Relaxed point defects in LiMg3Sb4Cu4 (P-43m)

Each is one defect in a periodic cell, named by the atoms that it adds and removes. Nearby atoms may have rearranged, and its site needn't be the most stable one. Unless it was free, the lattice is the bulk crystal's, which may come from another functional.

One interstitial H atom (Cu16HLi4Mg12Sb16), relaxed in r2SCAN with the lattice free:
49
Lattice="-6.1456 -6.1485 -6.1625 -6.1436 -6.1466 6.1585 -6.1539 6.1549 -6.1605" pbc="T T T"
Mg -9.186 0.009 -9.199
Cu -13.8 -4.576 -7.722
Cu -10.769 -1.5 -7.693
Li -12.197 -6.128 -6.163
Sb -12.284 -3.053 -6.174
Mg -9.212 -3.062 -6.18
Sb -9.211 0.018 -6.175
Mg -9.21 3.092 -6.17
H -16.768 -6.034 -5.149
Cu -10.761 -4.613 -4.657
Cu -7.655 -1.51 -4.661
Cu -7.654 -7.649 -4.646
Cu -4.658 -4.571 -4.593
Cu -13.805 -1.504 -4.646
Cu -4.637 1.525 -4.639
Mg -9.229 0.022 -3.165
Sb -12.279 -6.131 -3.091
Mg -9.226 -6.134 -3.096
Sb -15.355 -3.071 -3.098
Mg -12.282 -3.064 -3.103
Sb -9.212 -3.073 -3.108
Mg -6.177 -3.036 -3.06
Sb -12.287 0.016 -3.093
Sb -6.156 0.01 -3.078
Mg -6.132 3.104 -3.106
Sb -6.169 -6.139 -3.044
Cu -10.747 -1.524 -1.568
Cu -10.766 -7.652 -1.538
Cu -13.789 -4.603 -1.525
Cu -7.673 -4.616 -1.517
Cu -4.611 -1.519 -1.542
Sb -9.078 -0.081 -0.116
Li -0.063 0.007 -0.054
Sb -12.28 -9.209 -0.02
Mg -9.2 -9.183 -0.023
Li -12.283 -6.134 -0.017
Sb -9.217 -6.143 -0.003
Li -6.138 -6.139 0.007
Mg -9.224 -3.11 -0.003
Sb -6.138 -3.062 -0.009
Sb -12.278 -3.046 -0.014
Sb -3.062 0.008 -0.02
Cu -4.626 -4.611 1.5
Cu -7.65 -1.515 1.521
Mg -9.209 -6.136 3.066
Sb -9.214 -3.057 3.065
Mg -6.132 -3.063 3.07
Sb -3.067 -3.057 3.061
Cu -7.661 -4.608 4.615
